Relaxed surfaces of Zr3N2 (R-3m)

Miller indices refer to the conventional cell with roughly a = 3.3 Å, c = 23.7 Å. A slab's termination, or an adsorbate's site, needn't be the most stable one. Unless it was free, the lattice is the bulk crystal's, which may come from another functional.

A (01-15) slab (8 N and 12 Zr atoms), relaxed in RPBE:
20
Lattice="3.2905 0 0 1.6453 9.2386 0 0 0 22.8866" pbc="T T F"
N 3.291 5.033 7.617
Zr 1.646 6.496 7.593
N 3.291 1.777 7.873
Zr 1.646 3.418 7.935
Zr 1.645 0.307 8.101
Zr 3.291 5.165 9.988
N 1.646 3.559 10.127
N 1.645 0.305 10.301
Zr 3.291 1.944 10.284
Zr 1.644 7.909 10.473
Zr 1.646 3.692 12.414
Zr 1.645 0.418 12.602
N 3.291 2.057 12.585
N 1.645 8.042 12.76
Zr 3.29 6.436 12.898
Zr 3.291 2.055 14.785
N 1.645 0.585 15.014
Zr 1.645 8.183 14.951
Zr 1.644 5.105 15.293
N 3.29 6.568 15.27

A (01-15) slab with H added as an adsorbate (1 H, 16 N and 24 Zr atoms), relaxed in RPBE with the first 20 atoms held:
41
Lattice="6.581 0 0 1.6453 9.2386 0 0 0 22.8866" pbc="T T F"
Zr 1.646 6.496 6.343
Zr 4.937 6.496 6.343
N 3.291 5.033 6.367
N 6.582 5.033 6.367
N 3.291 1.777 6.623
N 6.581 1.777 6.623
Zr 1.646 3.418 6.685
Zr 4.936 3.418 6.685
Zr 1.645 0.307 6.851
Zr 4.936 0.307 6.851
Zr 3.291 5.165 8.738
Zr 6.582 5.165 8.738
N 1.646 3.559 8.877
N 4.936 3.559 8.877
Zr 3.291 1.944 9.034
Zr 6.581 1.944 9.034
N 1.645 0.305 9.051
N 4.935 0.305 9.051
Zr 1.644 7.909 9.223
Zr 4.935 7.909 9.223
Zr 1.645 3.695 11.16
Zr 4.933 3.693 11.158
N 3.289 2.059 11.333
Zr 1.645 0.42 11.352
Zr 4.934 0.421 11.352
N 6.58 2.052 11.357
N 1.645 8.045 11.521
N 4.933 8.04 11.512
Zr 3.29 6.435 11.658
Zr 6.581 6.434 11.658
Zr 3.289 2.051 13.521
Zr 6.578 2.122 13.551
Zr 1.647 8.192 13.708
Zr 4.93 8.173 13.7
N 1.631 0.603 13.751
N 4.945 0.602 13.752
N 3.286 6.582 14.019
N 6.579 6.592 14.018
Zr 1.637 5.096 14.061
Zr 4.941 5.091 14.058
H 6.578 3.858 14.778
